Relaxed structures from a DFT study of these cases:
- Hf on Zn's site with added H near the interface of amorphous HfO2 on amorphous InGaZn4O7
- Hf on Zn's site near the interface of amorphous HfO2 on amorphous InGaZn4O7

They can include metastable forms and reference structures, such as a clean host or a free molecule. Learned potentials proposed many of the starting structures, and made any amorphous part.

A periodic cell (Ga11HHf41In11O157Zn43, charge +3), relaxed in r2SCAN:
264
Lattice="11 0 0 0 11 0 0 0 26.5684" pbc="T T T"
O 4.424 8.621 0.065
O 2.969 6.479 0.615
O 10.966 7.132 0.575
In 1.492 2.56 0.829
O 6.794 8.993 0.893
O 9.725 9.51 0.919
Zn 0.138 10.829 1.032
Zn 7.311 7.122 1.089
O 6.157 5.557 1.318
Zn 2.843 8.399 1.297
O 1.868 10.003 1.388
O 5.172 0.002 1.509
Zn 5.877 1.824 1.453
O 1.332 4.515 1.477
In 7.992 10.548 1.568
Zn 4.383 5.985 1.928
O 10.848 1.614 2.01
Zn 3.321 0.078 2.121
Zn 10.146 7.937 2.186
O 7.77 1.472 2.297
Zn 5.543 9.205 2.44
O 2.603 1.873 2.484
O 5.365 3.26 2.636
Ga 9.279 2.379 2.741
O 8.87 4.141 2.662
Zn 6.901 4.371 2.681
O 4.253 7.847 2.749
O 8.399 7.253 2.779
Zn 1.453 5.203 3.229
O 7.035 9.98 3.587
Zn 0.952 1.841 3.699
O 3.418 5.491 3.659
O 0.071 6.484 3.709
In 3.688 3.224 3.754
O 10.21 9.165 3.97
O 3.956 10.531 3.984
In 8.999 5.697 4.108
Zn 5.742 0.188 4.422
Ga 3.713 7.21 4.419
Zn 8.131 8.62 4.369
O 9.899 1.872 4.5
O 1.681 3.538 4.483
O 7.05 4.844 4.638
O 2.168 8.315 4.625
Zn 10.02 10.941 4.714
Ga 0.37 7.943 4.798
O 1.23 0.306 5.072
O 4.96 2.014 5.054
Ga 2.687 10.038 5.152
Zn 6.305 3.311 5.421
O 8.164 7.191 5.662
O 4.977 7.412 5.716
Zn 0.874 4.639 5.925
O 9.912 4.919 5.88
Zn 6.425 6.137 6.025
Zn 9.452 3.015 6.08
O 8.863 10.49 6.217
O 5.959 10.823 6.461
Ga 1.126 1.345 6.614
O 10.964 7.894 6.592
O 2.091 5.933 6.717
Zn 4.585 1.247 6.78
O 7.687 2.411 6.811
O 5.273 4.478 6.837
Zn 5.223 8.979 6.839
O 3.277 9.612 6.87
Ga 7.599 0.508 7.034
O 0.327 2.942 6.958
Zn 3.529 4.899 7.287
In 9.344 6.536 7.293
Zn 10.151 9.548 7.339
O 2.769 1.191 7.446
O 0.161 0.22 7.726
Zn 1.587 7.407 7.847
O 7.542 5.532 8.002
In 6.536 3.654 8.387
Ga 2.566 10.425 8.428
O 5.164 2.056 8.499
O 6.126 8.318 8.493
Zn 0.54 3.875 8.7
O 10.688 5.629 8.708
O 9.293 8.387 8.735
O 7.57 0.289 8.915
O 2.533 4.056 8.923
O 1.341 9.049 8.863
Zn 3.255 2.265 9.2
Ga 0.214 0.912 9.426
O 4.117 10.342 9.541
Zn 5.665 0.587 9.599
In 6.671 6.463 9.649
O 10.493 2.549 9.787
O 3.015 7.174 9.849
Zn 4.532 8.436 9.8
In 7.647 9.302 9.765
O 1.972 0.757 9.889
O 5.354 4.835 10.002
Zn 8.569 1.548 10.23
In 10.759 8.992 10.302
O 7.348 3.073 10.397
Ga 10.207 5.882 10.437
O 9.978 10.951 10.359
In 3.355 5.224 10.512
O 8.39 6.109 10.883
O 6.126 7.97 11.025
O 4.013 2.116 11.081
O 0.378 7.148 11.079
H 5.865 9.887 11.345
O 6.384 10.712 11.281
Zn 5.616 3.268 11.405
O 8.855 8.925 11.49
In 3.242 10.995 11.541
Zn 8.371 4.25 11.644
O 10.384 4.503 11.66
Zn 10.744 2.596 11.803
Hf 2.24 7.834 11.777
O 1.407 9.711 11.847
O 3.934 9.038 11.954
O 2.148 4.552 12.113
O 9.019 1.598 12.307
Zn 2.633 2.675 12.313
O 3.867 6.491 12.349
Zn 9.321 10.66 12.29
Zn 8.323 7.382 12.548
Ga 5.157 7.78 12.735
O 1.028 1.698 12.912
Zn 0.459 5.432 13.085
O 5.191 3.931 13.188
Zn 6.256 10.962 13.304
O 4.297 0.488 13.38
O 6.647 6.979 13.507
O 8.23 4.134 13.558
Zn 3.509 4.998 13.644
O 1.519 7.195 13.556
Zn 0.974 10.8 13.718
O 9.676 6.612 13.796
O 10.183 9.93 13.855
O 6.672 1.737 13.979
Ga 8.404 2.329 13.979
Zn 6.509 5.04 14.021
O 3.002 2.914 14.269
Zn 10.8 8.108 14.295
O 7.203 9.622 14.285
O 10.942 4.205 14.595
O 4.602 8.287 14.591
Hf 4.888 2.276 14.763
O 2.162 9.673 14.832
Zn 4.055 10.234 14.91
Hf 1.153 2.635 15.005
O 9.477 1.509 15.226
Hf 9.306 5.24 15.335
O 3.063 5.685 15.41
Hf 2.589 7.656 15.384
Hf 8.821 10.267 15.44
O 1.063 0.805 15.586
Hf 6.586 7.829 15.572
O 7.314 5.863 15.656
O 5.117 3.794 16.036
O 0.692 7.677 16.046
O 4.761 0.724 16.097
O 8.53 8.302 16.099
O 8.243 3.693 16.172
O 7.607 0.443 16.551
O 10.411 9.857 16.591
O 1.885 3.296 16.75
Hf 1.42 10.276 16.913
O 5.372 6.608 16.953
O 3.012 8.807 17.047
O 5.918 9.128 17.005
O 9.81 5.961 17.109
Hf 3.384 4.678 17.19
Hf 8.793 2.053 17.26
Hf 6.657 4.708 17.4
Hf 10.257 7.928 17.52
Hf 5.897 0.095 17.711
O 2.026 0.716 18.095
O 10.274 3.466 18.079
Hf 4.513 7.944 18.185
O 10.232 0.944 18.263
O 7.301 2.904 18.336
O 2.989 6.31 18.31
Hf 0.943 2.3 18.526
O 4.924 4.315 18.494
O 0.618 9.218 18.602
O 7.704 5.84 18.729
O 8.876 8.663 18.904
O 7.526 0.341 19.016
O 4.734 9.915 18.963
O 2.346 3.859 19.141
O 5.14 1.526 19.212
Hf 9.597 5.11 19.189
O 0.209 6.689 19.184
Hf 9.346 10.626 19.616
O 5.657 7.438 19.815
Hf 4.218 3.266 20.095
Hf 1.812 5.68 20.114
Hf 7.703 7.698 20.27
Hf 7.236 2.042 20.361
O 8.676 3.668 20.407
O 0.659 2.024 20.501
Hf 1.167 8.879 20.46
Hf 4.407 0.021 20.576
O 2.447 10.389 20.649
O 2.742 7.564 20.659
O 9.016 1.171 20.846
O 10.971 4.671 20.755
O 8.995 6.407 20.933
O 10.889 10.382 21.031
O 5.916 3.473 21.104
O 3.382 1.728 21.186
O 3.529 4.949 21.214
O 8.361 9.538 21.26
O 6.203 0.554 21.443
Hf 10.052 2.782 21.586
Hf 4.725 7.396 21.678
Hf 1.621 0.821 21.897
O 4.771 9.46 21.861
O 10.993 7.967 22.039
O 6.758 7.975 22.137
O 1.408 5.909 22.33
Hf 10.197 5.928 22.505
O 5.74 5.904 22.644
O 7.842 2.556 22.658
Hf 6.662 10.028 22.682
O 1.669 3.127 22.869
Hf 9.973 9.882 22.886
O 10.842 1.155 22.965
Hf 6.532 4.092 22.995
O 1.525 9.729 23.024
Hf 2.88 4.572 23.141
O 10.299 3.97 23.234
O 8.276 5.497 23.45
O 3.606 7.399 23.367
Hf 1.567 7.687 23.468
O 8.329 10.895 23.538
O 4.607 3.481 23.621
O 2.438 0.95 23.8
O 8.9 8.26 23.764
Hf 7.141 7.102 24.097
O 5.737 0.63 24.245
Hf 0.494 2.478 24.522
O 10.974 6.734 24.497
O 6.124 8.927 24.472
Hf 7.763 1.506 24.632
O 2.454 5.708 24.797
O 10.757 9.743 24.818
Hf 4.086 1.885 24.873
Zn 9.122 4.161 24.931
O 7.174 3.575 24.977
Hf 1.849 10.435 25.044
O 9.537 2.115 25.134
O 5.637 6.122 25.246
O 2.129 8.41 25.301
Hf 3.943 7.152 25.429
O 2.384 2.974 25.518
Hf 9.869 8.12 25.665
O 3.678 0.046 25.801
O 10.976 4.129 25.767
O 8.202 7.032 25.916
Hf 5.585 10.205 26.031
O 0.836 0.932 26.057
O 7.309 0.396 26.297
Zn 5.913 4.409 26.266
O 5.077 2.64 26.422
Hf 1.101 5.672 26.385

A periodic cell (Ga11HHf41In11O157Zn43, net moment 1 μB), relaxed in r2SCAN:
264
Lattice="11 0 0 0 11 0 0 0 26.5684" pbc="T T T"
O 4.427 8.608 0.064
O 2.973 6.451 0.62
O 10.961 7.123 0.565
In 1.439 2.572 0.831
O 6.781 8.978 0.881
O 9.692 9.498 0.876
Zn 0.081 10.836 1.024
Zn 7.295 7.103 1.085
O 1.875 10.005 1.134
O 6.133 5.553 1.293
Zn 2.848 8.377 1.318
Zn 5.837 1.803 1.473
O 1.302 4.522 1.467
O 5.146 10.977 1.493
In 7.97 10.518 1.612
O 10.784 1.605 1.985
Zn 4.365 5.925 1.959
Zn 3.278 0.064 2.067
Zn 10.07 7.906 2.158
O 7.713 1.459 2.306
Zn 5.513 9.146 2.431
O 2.551 1.839 2.457
O 5.241 3.31 2.514
O 8.811 4.136 2.615
Zn 6.835 4.339 2.672
Ga 9.22 2.378 2.75
O 8.335 7.255 2.759
O 4.2 7.815 2.756
Zn 1.397 5.195 3.229
O 3.369 5.46 3.637
O -0.001 6.483 3.623
O 6.961 9.956 3.553
Zn 0.896 1.829 3.678
In 3.645 3.199 3.757
O 10.149 9.189 3.852
O 3.864 10.535 3.937
In 8.924 5.702 4.083
Zn 5.666 0.172 4.376
O 1.623 3.527 4.427
Ga 3.619 7.158 4.444
O 9.852 1.874 4.487
O 2.09 8.322 4.503
Zn 8.093 8.704 4.48
O 6.988 4.831 4.591
Ga 0.286 7.961 4.686
Zn 9.979 10.938 4.709
O 1.116 0.245 4.991
O 4.968 2.01 4.976
Ga 2.615 10.027 5.122
Zn 6.334 3.282 5.447
O 8.112 7.171 5.628
O 4.939 7.364 5.686
O 9.883 4.918 5.828
Zn 0.853 4.672 5.883
Zn 6.394 6.091 6.045
O 8.675 10.317 6.034
Zn 9.421 3.014 6.099
O 2.139 6.05 6.449
O 5.843 10.78 6.386
Ga 1.033 1.325 6.535
O 10.872 7.917 6.469
Zn 4.592 1.307 6.742
O 7.644 2.353 6.753
O 5.233 4.416 6.801
Zn 5.185 8.932 6.809
O 3.133 9.365 6.82
O 0.336 2.972 6.888
Ga 7.523 0.432 6.952
O 2.734 1.011 7.153
Zn 3.496 4.964 7.196
In 9.306 6.529 7.264
Zn 10.01 9.533 7.293
Zn 1.69 7.664 7.425
O 10.771 0.362 7.51
O 7.495 5.525 7.914
Ga 2.514 10.415 8.321
In 6.462 3.647 8.421
O 5.054 2.003 8.523
O 6.07 8.341 8.482
Zn 0.541 3.911 8.636
O 1.179 9.113 8.624
O 2.498 4.162 8.738
O 10.58 5.596 8.677
O 9.168 8.385 8.709
O 7.463 0.231 8.784
Zn 3.157 2.334 9.127
Ga 10.948 0.985 9.232
O 1.786 0.843 9.488
Zn 5.544 0.5 9.645
In 6.712 6.54 9.58
O 3.954 10.303 9.552
O 10.57 2.662 9.773
Zn 4.525 8.446 9.762
O 5.396 4.974 9.912
O 3.046 7.175 9.936
In 7.55 9.382 9.907
In 10.708 8.915 10.171
O 9.897 10.94 10.287
O 7.309 3.103 10.437
Ga 10.174 5.816 10.42
Zn 8.104 1.306 10.508
In 3.341 5.112 10.511
O 3.816 2.977 10.914
O 8.361 6.112 10.89
O 6.067 8.024 11.033
O 0.356 7.063 11.067
O 6.679 0.006 11.194
In 2.722 0.143 11.387
Zn 5.624 3.472 11.403
O 8.906 8.9 11.522
O 1.287 9.531 11.556
Zn 10.718 2.594 11.714
Zn 8.341 4.247 11.676
O 10.319 4.505 11.71
Hf 2.186 7.749 11.738
O 3.866 9.104 12.247
Zn 9.494 10.643 12.242
O 9.056 1.586 12.327
Zn 2.556 2.618 12.333
O 2.07 4.638 12.255
O 3.9 6.493 12.379
Zn 8.368 7.359 12.551
Ga 5.202 7.75 12.728
H 4.011 9.885 12.843
O 0.813 1.882 13.133
Zn 0.428 5.429 13.098
Zn 6.394 10.94 13.116
O 5.268 3.924 13.264
O 6.688 6.978 13.535
O 4.551 0.377 13.63
O 8.306 4.165 13.637
Zn 3.545 4.975 13.638
O 1.535 7.299 13.606
O 9.721 6.662 13.849
Zn 1.016 0.022 13.928
O 10.288 10.021 13.882
Ga 8.49 2.343 13.967
O 6.797 1.702 14.071
Zn 6.556 5.028 14.114
O 3.08 2.873 14.282
Zn 10.844 8.182 14.292
O 7.258 9.62 14.315
O 4.646 8.276 14.674
Hf 4.985 2.191 14.755
O 0.021 4.333 14.758
O 2.224 9.819 14.932
Hf 1.236 2.76 15.057
Zn 4.208 10.242 15.174
O 9.483 1.531 15.283
Hf 2.629 7.708 15.345
Hf 9.36 5.311 15.402
O 3.119 5.74 15.424
Hf 8.842 10.322 15.427
Hf 6.633 7.859 15.573
O 7.364 5.907 15.717
O 1.074 0.971 15.783
O 5.209 3.812 16.06
O 0.739 7.746 16.085
O 8.583 8.338 16.138
O 4.819 0.83 16.298
O 8.329 3.767 16.279
O 10.447 9.919 16.574
O 7.685 0.426 16.65
O 2.014 3.377 16.83
O 5.403 6.581 17.008
O 5.927 9.143 17.003
Hf 1.455 10.326 16.965
O 3.034 8.817 17.092
Hf 3.517 4.72 17.17
O 9.881 6.018 17.203
Hf 8.872 2.075 17.277
Hf 6.709 4.687 17.434
Hf 10.276 8.008 17.506
Hf 5.972 0.102 17.793
O 10.357 3.49 18.117
O 2.12 0.717 18.186
Hf 4.54 7.934 18.203
O 10.287 0.969 18.308
O 7.344 2.853 18.369
O 3.06 6.296 18.371
Hf 1.036 2.316 18.541
O 4.987 4.289 18.551
O 0.556 9.329 18.632
O 7.747 5.831 18.786
O 8.894 8.67 18.93
O 4.797 9.892 19.007
O 7.573 0.295 19.117
Hf 9.649 5.125 19.224
O 5.19 1.509 19.289
O 2.4 3.829 19.25
O 0.335 6.818 19.31
Hf 9.425 10.623 19.633
O 5.7 7.434 19.835
Hf 4.262 3.234 20.129
Hf 1.893 5.672 20.14
Hf 7.742 7.688 20.288
Hf 7.287 2.016 20.409
O 8.734 3.659 20.422
Hf 1.159 8.787 20.438
O 0.731 1.991 20.519
Hf 4.43 10.979 20.616
O 2.8 7.565 20.692
O 2.477 10.311 20.661
O 0.033 4.668 20.751
O 9.085 1.159 20.879
O 9.055 6.41 20.955
O 5.963 3.458 21.134
O 10.952 10.347 21.069
O 3.419 1.677 21.249
O 3.619 4.984 21.243
O 8.428 9.523 21.3
O 6.237 0.524 21.479
Hf 10.137 2.77 21.574
Hf 4.762 7.37 21.689
Hf 1.654 0.737 21.912
O 4.799 9.434 21.908
O 0.024 7.969 22.075
O 6.796 7.968 22.146
O 1.454 5.91 22.339
Hf 10.249 5.914 22.529
O 7.858 2.527 22.673
O 5.805 5.892 22.653
Hf 6.697 10.015 22.717
O 1.731 3.158 22.89
Hf 9.991 9.87 22.896
O 10.873 1.147 22.951
Hf 6.58 4.074 23.017
O 1.61 9.717 23.086
O 10.346 3.952 23.224
Hf 2.943 4.592 23.156
O 3.647 7.352 23.389
O 8.325 5.478 23.463
Hf 1.611 7.692 23.483
O 4.653 3.47 23.632
O 8.362 10.883 23.57
O 8.917 8.246 23.773
O 2.369 0.959 23.863
Hf 7.165 7.077 24.099
O 5.776 0.589 24.235
Hf 0.562 2.439 24.505
O 10.997 6.715 24.494
O 6.155 8.895 24.489
Hf 7.787 1.492 24.661
O 2.482 5.677 24.816
O 10.782 9.721 24.825
Hf 4.093 1.869 24.859
Zn 9.178 4.127 24.931
O 7.226 3.568 24.997
O 9.576 2.095 25.111
Hf 1.869 10.4 25.149
O 5.655 6.087 25.234
O 2.137 8.35 25.327
Hf 3.967 7.118 25.457
O 2.434 2.946 25.555
Hf 9.871 8.112 25.67
O 3.722 0.028 25.768
O 0.026 4.097 25.756
O 8.21 7.012 25.918
Hf 5.615 10.186 26.036
O 0.824 0.935 26.065
O 7.339 0.369 26.308
Zn 5.935 4.377 26.278
O 5.143 2.583 26.37
Hf 1.113 5.676 26.382

A periodic cell (Ga11HHf41In11O157Zn43, net moment 1 μB), relaxed in r2SCAN:
264
Lattice="11 0 0 0 11 0 0 0 26.5684" pbc="T T T"
O 4.393 8.598 0.12
O 2.951 6.456 0.643
O 10.951 7.099 0.557
In 1.472 2.503 0.852
O 6.773 8.961 0.896
O 9.712 9.476 0.883
Zn 0.139 10.782 1.037
Zn 7.321 7.092 1.089
O 6.152 5.541 1.296
Zn 2.844 8.354 1.408
O 1.852 9.954 1.443
Zn 5.853 1.78 1.453
O 1.292 4.47 1.481
O 5.133 10.959 1.535
In 7.983 10.507 1.575
O 10.835 1.566 1.993
Zn 4.398 5.972 1.961
Zn 3.293 0.026 2.204
Zn 10.171 7.909 2.188
O 7.762 1.442 2.28
O 2.591 1.831 2.499
Zn 5.529 9.126 2.466
O 5.329 3.26 2.555
O 8.861 4.125 2.623
Ga 9.27 2.363 2.72
Zn 6.883 4.346 2.673
O 8.406 7.237 2.755
O 4.225 7.796 2.833
Zn 1.435 5.164 3.238
O 3.416 5.425 3.616
O 7.017 9.947 3.565
Zn 0.94 1.831 3.725
O 0.072 6.491 3.672
In 3.694 3.204 3.756
O 10.221 9.134 3.94
In 9.014 5.675 4.093
O 3.92 10.551 4.078
Zn 5.736 0.192 4.392
Zn 8.152 8.616 4.354
O 9.919 1.879 4.456
O 1.675 3.514 4.451
Ga 3.612 7.079 4.535
O 7.051 4.885 4.587
O 2.148 8.324 4.553
Zn 10.082 10.939 4.631
Ga 0.372 7.919 4.814
O 5.005 2.044 5.016
O 1.195 0.263 5.102
Ga 2.651 9.991 5.219
Zn 6.318 3.375 5.458
O 8.242 7.186 5.638
O 4.988 7.415 5.698
Zn 0.993 4.629 5.937
O 10.004 4.917 5.853
Zn 6.471 6.162 6.047
Zn 9.505 3.019 6.063
O 8.871 10.527 6.084
O 2.267 6.05 6.321
O 5.931 10.816 6.401
O 0.075 7.957 6.643
Ga 1.145 1.261 6.679
O 7.71 2.435 6.714
Zn 4.615 1.306 6.752
O 5.341 4.561 6.844
Zn 5.248 8.979 6.798
Ga 7.598 0.532 6.928
O 0.354 2.876 6.939
O 3.07 9.391 6.976
Zn 10.043 9.567 7.246
In 9.425 6.521 7.281
O 2.823 1.093 7.425
Zn 3.659 5.265 7.425
Zn 1.958 7.605 7.636
O 0.316 0.042 7.841
O 7.625 5.54 7.977
O 5.218 2.101 8.44
In 6.603 3.68 8.38
O 6.178 8.318 8.397
O 9.155 8.401 8.613
Ga 2.58 10.412 8.555
O 7.682 0.275 8.74
Zn 0.622 3.846 8.681
O 10.691 5.564 8.714
O 2.58 4.061 8.83
O 3.438 6.802 8.898
Zn 3.31 2.292 9.176
O 1.572 8.903 9.319
Ga 0.277 0.902 9.511
O 4.276 10.409 9.464
Zn 5.784 0.665 9.56
In 6.697 6.479 9.591
Zn 4.516 8.374 9.564
O 10.687 2.574 9.832
In 7.478 9.378 9.833
O 2.06 0.739 9.925
O 5.396 4.857 10.029
In 10.573 8.886 10.06
Zn 8.318 1.356 10.424
O 7.407 3.108 10.394
In 3.363 5.308 10.402
Ga 10.207 5.815 10.433
O 10.079 10.896 10.411
O 8.397 6.098 10.877
O 6.08 7.987 10.926
H 3.575 8.762 10.887
O 4.076 2.163 11.03
O 0.333 7.169 11.046
O 6.872 0.07 11.106
Zn 5.643 3.317 11.368
In 3.523 0.016 11.513
O 8.852 8.889 11.456
Zn 8.381 4.25 11.672
O 10.408 4.547 11.745
Hf 2.064 8.034 11.685
Zn 10.784 2.633 11.802
O 2.253 4.623 12.065
O 3.748 6.833 12.207
O 1.761 9.89 12.164
O 9.105 1.61 12.322
Zn 9.42 10.622 12.258
Zn 2.751 2.676 12.424
Zn 8.301 7.366 12.525
Ga 5.195 7.972 12.639
O 4.833 9.8 12.692
Zn 6.495 10.817 12.992
O 1.021 1.899 13.053
O 5.184 4.017 13.146
Zn 0.52 5.512 13.093
O 3.745 1.011 13.454
O 6.582 7.029 13.464
O 1.479 7.345 13.527
O 8.211 4.131 13.602
Zn 3.537 5.178 13.552
O 6.594 1.643 13.823
O 9.632 6.672 13.821
Zn 1.08 10.986 13.791
Ga 8.325 2.297 13.899
O 10.262 10.021 13.863
Zn 6.491 5.084 14.03
Zn 10.771 8.175 14.285
O 7.273 9.592 14.305
O 3.002 3.279 14.415
Zn 4.123 10.32 14.616
Hf 4.85 2.279 14.673
O 10.984 4.365 14.671
O 4.568 8.252 14.735
Hf 1.197 2.803 15.041
O 2.21 9.837 14.977
O 9.361 1.538 15.213
Hf 9.307 5.321 15.372
O 3.105 5.837 15.365
Hf 2.584 7.792 15.365
Hf 8.832 10.32 15.416
Hf 6.569 7.872 15.545
O 7.306 5.926 15.649
O 1.024 0.99 15.718
O 4.82 0.725 16.023
O 5.182 3.842 15.989
O 0.651 7.714 16.031
O 8.549 8.34 16.137
O 8.265 3.786 16.242
O 7.615 0.431 16.591
O 10.424 9.928 16.555
O 1.905 3.434 16.86
Hf 1.42 10.377 16.945
O 5.351 6.545 17.005
O 5.922 9.098 17.036
Hf 3.464 4.753 17.062
Hf 8.796 2.085 17.229
O 9.818 6.013 17.183
O 2.907 8.764 17.168
Hf 6.638 4.706 17.389
Hf 10.231 8.01 17.481
Hf 5.882 0.08 17.68
O 10.268 3.5 18.093
O 2.061 0.779 18.161
Hf 4.48 7.925 18.185
O 10.2 0.981 18.275
O 7.266 2.841 18.314
O 3 6.242 18.347
Hf 0.949 2.353 18.545
O 4.897 4.252 18.474
O 0.474 9.365 18.618
O 7.673 5.819 18.759
O 8.841 8.655 18.918
O 4.703 9.903 18.941
O 7.481 0.255 19.049
O 5.118 1.501 19.219
Hf 9.562 5.123 19.208
O 2.292 3.799 19.326
O 0.291 6.838 19.302
Hf 9.355 10.612 19.585
O 5.64 7.44 19.823
Hf 4.19 3.236 20.081
Hf 1.837 5.67 20.12
Hf 7.198 1.986 20.324
Hf 7.676 7.705 20.282
O 8.641 3.64 20.38
Hf 1.091 8.779 20.403
O 0.611 1.996 20.524
O 2.4 10.319 20.596
Hf 4.357 10.974 20.557
O 2.748 7.572 20.653
O 8.98 1.13 20.843
O 10.932 4.682 20.755
O 8.976 6.409 20.941
O 10.873 10.337 21.048
O 5.897 3.42 21.11
O 3.341 1.675 21.184
O 3.602 5.027 21.207
O 8.348 9.515 21.282
O 6.157 0.523 21.444
Hf 9.999 2.747 21.582
Hf 4.698 7.352 21.668
Hf 1.583 0.736 21.851
O 4.718 9.431 21.873
O 10.957 7.964 22.064
O 6.717 7.972 22.152
O 1.408 5.917 22.32
Hf 10.205 5.899 22.491
O 5.761 5.874 22.648
O 7.862 2.53 22.665
Hf 6.592 10.027 22.711
O 1.732 3.219 22.94
Hf 9.901 9.854 22.861
O 10.832 1.144 22.951
Hf 6.543 4.056 22.979
O 1.597 9.709 23.016
Hf 2.95 4.65 23.142
O 10.305 3.937 23.218
O 8.28 5.473 23.444
O 3.583 7.289 23.367
Hf 1.549 7.691 23.463
O 4.625 3.467 23.63
O 8.287 10.873 23.553
O 2.364 0.972 23.79
O 8.85 8.244 23.774
Hf 7.109 7.067 24.088
O 5.724 0.58 24.225
Hf 0.534 2.457 24.495
O 10.963 6.709 24.481
O 6.061 8.881 24.498
Hf 7.755 1.488 24.656
O 2.455 5.663 24.846
O 10.762 9.677 24.764
Hf 4.061 1.866 24.851
Zn 9.136 4.126 24.913
O 7.181 3.561 24.974
Hf 1.834 10.415 25.018
O 9.54 2.081 25.113
O 5.602 6.095 25.244
O 2.138 8.392 25.287
Hf 3.916 7.139 25.466
O 2.396 2.906 25.583
O 10.982 4.092 25.748
Hf 9.849 8.084 25.652
O 3.662 0.01 25.76
O 8.185 6.989 25.904
O 0.814 0.878 26.045
Hf 5.555 10.17 26.056
O 7.284 0.362 26.304
Zn 5.903 4.377 26.265
O 5.11 2.576 26.374
Hf 1.093 5.629 26.406
